Relaxed crystal structures

TiSn9O20 (C2/m), relaxed in HSE06:
{"group": "C2/m", "cell": {"a": 14.331, "b": 6.696, "c": 7.413, "beta": 92.61}, "sites": [["Ti", "2a", 0, 0, 0], ["Sn", "2c", 0, 0, 0.5], ["Sn", "4i", 0.1976, 0, 0.1987], ["Sn", "4i", 0.1994, 0, 0.7016], ["Sn", "4i", 0.3991, 0, 0.4013], ["Sn", "4i", 0.4012, 0, 0.9021], ["O", "4g", 0, 0.2988, 0], ["O", "4i", 0.0565, 0, 0.2464], ["O", "4i", 0.1327, 0, 0.9429], ["O", "4i", 0.2599, 0, 0.4552], ["O", "4i", 0.338, 0, 0.1452], ["O", "4i", 0.4618, 0, 0.6565], ["O", "8j", 0.1008, 0.1944, 0.5953], ["O", "8j", 0.2, 0.3058, 0.1976]]}

Li2TiF6 (P42/mnm), relaxed in HSE06:
{"group": "P4_2/mnm", "cell": {"a": 4.657, "c": 8.952}, "sites": [["Li", "4e", 0, 0, 0.3391], ["Ti", "2a", 0, 0, 0], ["F", "4f", 0.2847, 0.2847, 0], ["F", "8j", 0.3076, 0.3076, 0.3472]]}

SmTiO3Cl (C2/m), relaxed in HSE06:
{"group": "C2/m", "cell": {"a": 9.751, "b": 3.935, "c": 10.121, "beta": 106.38}, "sites": [["Sm", "4i", 0.222, 0, 0.2075], ["Ti", "4i", 0.3789, 0, 0.5653], ["O", "4i", 0.1693, 0, 0.4392], ["O", "4i", 0.3503, 0, 0.7384], ["O", "4i", 0.4248, 0, 0.3805], ["Cl", "4i", 0.1134, 0, 0.9052]]}

SrTi(PO4)2 (C2/c), relaxed in HSE06:
{"group": "C2/c", "cell": {"a": 16.658, "b": 5.17, "c": 8.205, "beta": 117.02}, "sites": [["Sr", "4e", 0, 0.68, 0.25], ["Ti", "4c", 0.25, 0.25, 0], ["P", "8f", 0.1427, 0.2376, 0.2533], ["O", "8f", 0.0489, 0.2832, 0.1034], ["O", "8f", 0.1468, 0.0233, 0.8494], ["O", "8f", 0.1666, 0.4593, 0.3955], ["O", "8f", 0.2145, 0.2314, 0.1859]]}

MgTi2O2(PO4)2 (P21/c), relaxed in HSE06:
{"group": "P2_1/c", "cell": {"a": 7.347, "b": 7.42, "c": 7.353, "beta": 119.71}, "sites": [["Mg", "2a", 0, 0, 0], ["Ti", "4e", 0.2654, 0.2223, 0.7948], ["P", "4e", 0.2448, 0.6188, 0.9952], ["O", "4e", 0.0591, 0.7512, 0.4155], ["O", "4e", 0.2108, 0.0059, 0.3136], ["O", "4e", 0.231, 0.159, 0.9994], ["O", "4e", 0.2622, 0.5053, 0.1765], ["O", "4e", 0.4438, 0.7297, 0.07]]}

ThTi2O6 (C2/m), relaxed in HSE06:
{"group": "C2/m", "cell": {"a": 9.837, "b": 3.812, "c": 7.036, "beta": 119.25}, "sites": [["Th", "2a", 0, 0, 0], ["Ti", "4i", 0.1762, 0, 0.605], ["O", "4i", 0.0245, 0, 0.688], ["O", "4i", 0.2788, 0, 0.4062], ["O", "4i", 0.3444, 0, 0.8875]]}

DyTiO3Cl (C2/m), relaxed in HSE06:
{"group": "C2/m", "cell": {"a": 9.757, "b": 3.876, "c": 9.845, "beta": 106.33}, "sites": [["Dy", "4i", 0.225, 0, 0.2067], ["Ti", "4i", 0.3804, 0, 0.5693], ["O", "4i", 0.1697, 0, 0.436], ["O", "4i", 0.3482, 0, 0.7456], ["O", "4i", 0.4241, 0, 0.377], ["Cl", "4i", 0.1142, 0, 0.9061]]}

PmTiO3Cl (C2/m), relaxed in HSE06:
{"group": "C2/m", "cell": {"a": 9.755, "b": 3.952, "c": 10.203, "beta": 106.35}, "sites": [["Pm", "4i", 0.2215, 0, 0.2079], ["Ti", "4i", 0.3785, 0, 0.5642], ["O", "4i", 0.1693, 0, 0.4401], ["O", "4i", 0.3507, 0, 0.7364], ["O", "4i", 0.4251, 0, 0.3816], ["Cl", "4i", 0.1133, 0, 0.9051]]}

Na2TiF6 (P321), relaxed in HSE06:
{"group": "P321", "cell": {"a": 9.262, "c": 5.15}, "sites": [["Na", "3e", 0.3735, 0, 0], ["Na", "3f", 0.7086, 0, 0.5], ["Ti", "1a", 0, 0, 0], ["Ti", "2d", "1/3", "2/3", 0.5029], ["F", "6g", 0.0852, 0.191, 0.7941], ["F", "6g", 0.1433, 0.5913, 0.7097], ["F", "6g", 0.2254, 0.4755, 0.2965]]}

CsZnTiOF5 (Imma), relaxed in HSE06:
{"group": "Imma", "cell": {"a": 7.214, "b": 7.393, "c": 10.594}, "sites": [["Cs", "4e", 0, 0.25, 0.6171], ["Zn", "4a", 0, 0, 0], ["Ti", "4c", 0.25, 0.25, 0.25], ["O", "4e", 0, 0.25, 0.2878], ["F", "4e", 0, 0.25, 0.9304], ["F", "16j", 0.2106, 0.0645, 0.1244]]}

RbZnTiOF5 (Imma), relaxed in HSE06:
{"group": "Imma", "cell": {"a": 7.213, "b": 7.273, "c": 10.516}, "sites": [["Rb", "4e", 0, 0.25, 0.6145], ["Zn", "4a", 0, 0, 0], ["Ti", "4c", 0.25, 0.25, 0.25], ["O", "4e", 0, 0.25, 0.2844], ["F", "4e", 0, 0.25, 0.9273], ["F", "16j", 0.2161, 0.0612, 0.1231]]}

K2TiF6 (P-3m1), relaxed in HSE06:
{"group": "P-3m1", "cell": {"a": 5.78, "c": 4.708}, "sites": [["K", "2d", "1/3", "2/3", 0.3064], ["Ti", "1a", 0, 0, 0], ["F", "6i", 0.1547, 0.8453, 0.7785]]}
